Relaxed point defects in Ti3NbC (C2/m)

Each is one defect in a periodic cell, named by the atoms that it adds and removes. Nearby atoms may have rearranged, and its site needn't be the most stable one. Unless it was free, the lattice is the bulk crystal's, which may come from another functional.

One interstitial O atom (C16Nb16OTi48), relaxed in r2SCAN with the lattice free:
81
Lattice="-2.7862 8.7882 6.8928 5.5724 0 -13.7855 -12.6433 0 6.8735" pbc="T T T"
Ti 3.1 0.015 -11.535
Nb 0.416 0.015 -10.493
Nb 2.916 2.207 -10.046
Ti 0.237 2.25 -9.243
Ti 2.359 0.015 -8.298
Ti 2.37 4.404 -8.308
C -5.635 0.015 -7.357
Ti -0.527 0.015 -7.427
C -0.691 2.216 -7.356
Ti -0.541 4.409 -7.388
Ti -3.748 0.015 -6.456
C 1.337 0.015 -6.466
C -3.592 2.211 -6.485
C 1.343 4.411 -6.479
Ti 1.201 6.596 -6.453
Ti 1.188 2.216 -6.426
Ti -1.706 6.712 -5.57
Ti -6.668 0.015 -5.533
Ti -1.716 2.203 -5.523
Ti 0.403 0.015 -4.579
Ti -4.513 2.205 -4.586
Ti 0.408 4.425 -4.589
Nb -2.286 0.015 -3.768
Nb -7.194 2.213 -3.784
Nb -2.236 4.409 -3.797
Nb -4.842 0.015 -3.16
Nb 0.132 2.22 -3.183
Nb -4.775 4.415 -3.209
Nb 0.129 6.612 -3.154
Ti -7.528 0.015 -2.402
Ti -2.543 2.219 -2.385
Ti -7.48 4.403 -2.376
Ti -2.549 6.569 -2.35
Ti -5.347 2.248 -1.461
Ti -0.426 0.015 -1.421
Ti -0.416 4.415 -1.415
Ti -5.347 6.591 -1.418
C -8.39 0.015 -0.465
Ti -3.346 0.015 -0.521
Ti -8.241 2.202 -0.516
C -3.472 2.23 -0.495
C -8.395 4.403 -0.476
Ti -3.327 4.41 -0.496
Ti -8.258 6.601 -0.515
C -3.477 6.602 -0.463
Ti -6.47 0.015 0.423
C -1.467 0.015 0.406
C -6.361 2.211 0.402
Ti -1.585 2.222 0.439
C -1.443 4.407 0.414
C -6.378 6.608 0.408
Ti -6.518 4.41 0.458
Ti -1.598 6.603 0.467
O -4.38 0.015 1.241
Ti -4.492 2.107 1.323
Ti -9.431 0.015 1.357
Ti -9.429 4.406 1.353
Ti -4.503 6.616 1.37
Ti -7.306 2.213 2.305
Ti -2.378 4.393 2.304
Ti -7.299 6.614 2.306
Nb -9.976 2.217 3.126
Nb -5.023 4.41 3.096
Nb -9.98 6.606 3.109
Nb -7.696 0.015 3.723
Nb -7.561 4.403 3.684
Nb -2.655 6.598 3.71
Ti -10.299 0.015 4.528
Ti -10.266 4.415 4.517
Ti -5.329 6.599 4.508
Ti -8.133 6.57 5.432
Ti -8.133 2.227 5.475
Ti -11.044 2.217 6.377
C -11.182 4.415 6.416
Ti -11.027 6.616 6.377
C -6.258 6.589 6.398
C -9.148 6.607 7.295
Ti -9.304 4.408 7.351
Ti -12.215 4.412 8.246
Ti -10.093 6.606 9.198
Nb -12.762 6.601 10.019
